Relaxed crystal structures

Na2UO4 (Cmmm), relaxed in r2SCAN:
{"group": "Cmmm", "cell": {"a": 6.679, "b": 9.696, "c": 3.491}, "sites": [["Na", "4e", 0.25, 0.25, 0], ["U", "2c", 0.5, 0, 0.5], ["O", "4g", 0.306, 0, 0], ["O", "4j", 0, 0.3004, 0.5]]}

Na2OsO4 (Cmmm), relaxed in r2SCAN:
{"group": "Cmmm", "cell": {"a": 7.007, "b": 9.035, "c": 3.174}, "sites": [["Na", "4e", 0.25, 0.25, 0], ["Os", "2c", 0.5, 0, 0.5], ["O", "4g", 0.3231, 0, 0], ["O", "4j", 0, 0.3018, 0.5]]}

Na2TeO4 (Cmmm), relaxed in r2SCAN:
{"group": "Cmmm", "cell": {"a": 6.697, "b": 9.789, "c": 3.088}, "sites": [["Na", "4e", 0.25, 0.25, 0], ["Te", "2c", 0.5, 0, 0.5], ["O", "4g", 0.3045, 0, 0], ["O", "4j", 0, 0.3104, 0.5]]}

Li2TeO4 (Cmmm), relaxed in r2SCAN:
{"group": "Cmmm", "cell": {"a": 5.773, "b": 9.026, "c": 3.005}, "sites": [["Li", "4e", 0.25, 0.25, 0], ["Te", "2c", 0.5, 0, 0.5], ["O", "4g", 0.2726, 0, 0], ["O", "4j", 0, 0.2939, 0.5]]}

Li2TeO4 (C2/m), relaxed in r2SCAN:
{"group": "C2/m", "cell": {"a": 10.593, "b": 3.063, "c": 5.065, "beta": 109.72}, "sites": [["Te", "2a", 0, 0, 0], ["O", "4i", 0.1365, 0, 0.3438], ["O", "4i", 0.5876, 0, 0.8731], ["Li", "4i", 0.6692, 0, 0.5831]]}

Na2TeO4 (C2/m), relaxed in r2SCAN:
{"group": "C2/m", "cell": {"a": 10.721, "b": 3.048, "c": 6.187, "beta": 120.63}, "sites": [["Te", "2a", 0, 0, 0], ["O", "4i", 0.0286, 0, 0.3191], ["O", "4i", 0.6437, 0, 1.0922], ["Na", "4i", 0.6439, 0, 0.6612]]}

Li2UO4 (C2/m), relaxed in r2SCAN:
{"group": "C2/m", "cell": {"a": 10.573, "b": 3.493, "c": 4.985, "beta": 106.96}, "sites": [["U", "2a", 0, 0, 0], ["O", "4i", 0.141, 0, 0.3525], ["O", "4i", 0.5824, 0, 0.8551], ["Li", "4i", 0.6637, 0, 0.5609]]}

Li2OsO4 (C2/m), relaxed in r2SCAN:
{"group": "C2/m", "cell": {"a": 10.566, "b": 3.156, "c": 4.877, "beta": 108.38}, "sites": [["Os", "2a", 0, 0, 0], ["O", "4i", 0.155, 0, 0.2865], ["O", "4i", 0.557, 0, 0.8154], ["Li", "4i", 0.6463, 0, 0.5377]]}

MgAu2O4 (P2/m), relaxed in r2SCAN:
{"group": "P2/m", "cell": {"a": 5.735, "b": 3.003, "c": 6.347, "beta": 90.76}, "sites": [["Mg", "1a", 0, 0, 0], ["Au", "1d", 0.5, 0, 0], ["Au", "1f", 0, 0.5, 0.5], ["O", "2n", 0.268, 0.5, -0.0424], ["O", "2m", 0.0736, 0, 0.3057]]}

PdAu2O4 (Cmmm), relaxed in r2SCAN:
{"group": "Cmmm", "cell": {"a": 10.539, "b": 6.45, "c": 3.079}, "sites": [["Pd", "2a", 0, 0, 0], ["Au", "4f", 0.25, 0.25, 0.5], ["O", "8p", 0.1274, 0.2295, 0]]}

PdAu2O4 (Cmmm), relaxed in PBEsol:
{"group": "Cmmm", "cell": {"a": 10.481, "b": 6.348, "c": 3.081}, "sites": [["Pd", "2a", 0, 0, 0], ["Au", "4f", 0.25, 0.25, 0.5], ["O", "8p", 0.1269, 0.2321, 0]]}

PdAu2O4 (P4/m), relaxed in r2SCAN:
{"group": "P4/m", "cell": {"a": 5.966, "c": 3.06}, "sites": [["Pd", "1a", 0, 0, 0], ["Au", "2f", 0, 0.5, 0.5], ["O", "4j", 0.3142, 0.118, 0]]}

PdAu2O4 (P4/m), relaxed in PBEsol:
{"group": "P4/m", "cell": {"a": 5.944, "c": 3.059}, "sites": [["Pd", "1a", 0, 0, 0], ["Au", "2f", 0, 0.5, 0.5], ["O", "4j", 0.3136, 0.1168, 0]]}
